Relaxed surfaces of TaO6Li7 (P-1)

Miller indices refer to the conventional cell with roughly a = 5.4 Å, b = 5.4 Å, c = 9.9 Å, alpha = 90.0°, beta = 90.0°, gamma = 120.0°. A slab's termination, or an adsorbate's site, needn't be the most stable one. Unless it was free, the lattice is the bulk crystal's, which may come from another functional.

A (001) slab (28 Li, 24 O and 4 Ta atoms), relaxed in r2SCAN+rVV10:
56
Lattice="5.3103 0 0 2.5438 4.6663 0 0 0 33.5485" pbc="T T F"
Li 5.84 1.339 7.523
Li 3.42 3.044 7.507
Li 6.031 4.309 7.46
O 4.071 1.342 8.031
O 4.264 4.605 7.991
O 1.629 2.797 8.15
Ta 2.478 1.312 9.321
Li 7.628 4.304 9.423
Li 5.235 2.856 9.472
O 0.806 1.176 10.292
O 3.353 2.7 10.417
O 5.827 4.575 10.438
Li 3.968 4.325 11.238
Li 4.565 1.325 11.29
Li 2.777 2.492 12.245
Li 5.941 4.127 12.293
O 3.961 1.096 13.121
O 4.06 3.882 13.094
O 6.521 2.58 13.222
Li 2.069 0.922 13.977
Ta 4.854 2.471 14.202
Li 7.507 4.077 14.241
O 5.667 1.007 15.42
O 3.267 2.515 15.499
O 5.667 3.832 15.509
Li 3.826 0.785 16.05
Li 1.51 2.395 16.058
Li 3.91 4.224 16.074
Li 5.584 0.97 17.491
Li 3.268 2.58 17.499
Li 5.728 3.808 17.474
O 3.971 4.199 18.039
O 3.827 0.851 18.05
O 1.427 2.359 18.129
Ta 2.24 0.895 19.347
Li 7.442 3.955 19.308
Li 5.026 2.444 19.572
O 0.573 0.786 20.327
O 3.133 2.27 20.428
O 5.578 4.15 20.455
Li 4.317 0.873 21.304
Li 3.697 3.905 21.256
Li 2.53 2.04 22.259
Li 5.67 3.707 22.311
O 3.741 0.665 23.132
O 3.811 3.457 23.111
O 6.288 2.189 23.257
Li 1.86 0.51 24.076
Li 7.32 3.728 24.126
Ta 4.616 2.054 24.227
O 5.465 0.569 25.399
O 3.024 2.023 25.518
O 5.374 3.427 25.557
Li 3.675 0.321 26.042
Li 1.254 2.026 26.025
Li 3.608 3.723 26.089

A (001) slab (42 Li, 36 O and 6 Ta atoms), relaxed in r2SCAN+rVV10 with the first 34 atoms held:
84
Lattice="5.3103 0 0 2.5438 4.6663 0 0 0 43.5751" pbc="T T F"
Li 3.827 0.786 16.051
Li 1.509 2.398 16.056
Li 3.911 4.226 16.072
Li 5.585 0.967 17.492
Li 3.267 2.58 17.497
Li 5.727 3.806 17.477
O 3.971 4.198 18.042
O 3.827 0.85 18.053
O 1.428 2.357 18.129
Ta 2.239 0.896 19.349
Li 7.441 3.953 19.313
Li 5.016 2.439 19.57
O 0.571 0.786 20.329
O 3.132 2.273 20.43
O 5.579 4.149 20.458
Li 4.31 0.868 21.313
Li 3.704 3.91 21.261
Li 2.531 2.064 22.262
Li 5.681 3.689 22.314
O 3.709 0.659 23.145
O 3.806 3.449 23.117
O 6.27 2.146 23.246
Li 1.825 0.493 24.005
Ta 4.602 2.036 24.226
Li 7.254 3.645 24.262
O 5.413 0.575 25.446
O 3.014 2.082 25.522
O 5.414 3.4 25.533
Li 3.574 0.352 26.078
Li 1.256 1.965 26.083
Li 3.658 3.793 26.099
Li 5.332 0.534 27.519
Li 3.014 2.146 27.524
Li 5.473 3.372 27.503
Li 5.84 1.339 7.523
Li 3.42 3.044 7.507
Li 6.031 4.309 7.46
O 4.071 1.342 8.031
O 4.264 4.605 7.991
O 1.629 2.797 8.15
Ta 2.478 1.312 9.321
Li 7.628 4.304 9.423
Li 5.235 2.856 9.472
O 0.806 1.176 10.292
O 3.353 2.7 10.417
O 5.827 4.575 10.438
Li 3.968 4.325 11.238
Li 4.565 1.325 11.29
Li 2.777 2.492 12.245
Li 5.941 4.127 12.293
O 3.961 1.096 13.121
O 4.06 3.882 13.094
O 6.521 2.58 13.222
Li 2.069 0.922 13.977
Ta 4.854 2.471 14.202
Li 7.507 4.077 14.241
O 5.667 1.007 15.42
O 3.267 2.515 15.499
O 5.667 3.832 15.509
O 3.574 0.417 28.077
O 3.718 3.766 28.066
O 1.174 1.925 28.156
Li 7.188 3.522 29.334
Ta 1.987 0.462 29.374
Li 4.772 2.01 29.598
O 0.32 0.352 30.354
O 2.88 1.836 30.454
O 5.325 3.716 30.481
Li 4.064 0.44 31.33
Li 3.443 3.471 31.282
Li 2.276 1.607 32.285
Li 5.416 3.274 32.337
O 3.558 3.024 33.138
O 3.488 0.232 33.158
O 6.035 1.756 33.283
Li 1.606 0.076 34.103
Li 7.067 3.295 34.152
Ta 4.363 1.62 34.254
O 5.212 0.135 35.425
O 2.77 1.59 35.544
O 5.12 2.993 35.584
Li 1.001 1.593 36.052
Li 3.354 3.289 36.115
Li 5.965 4.554 36.068
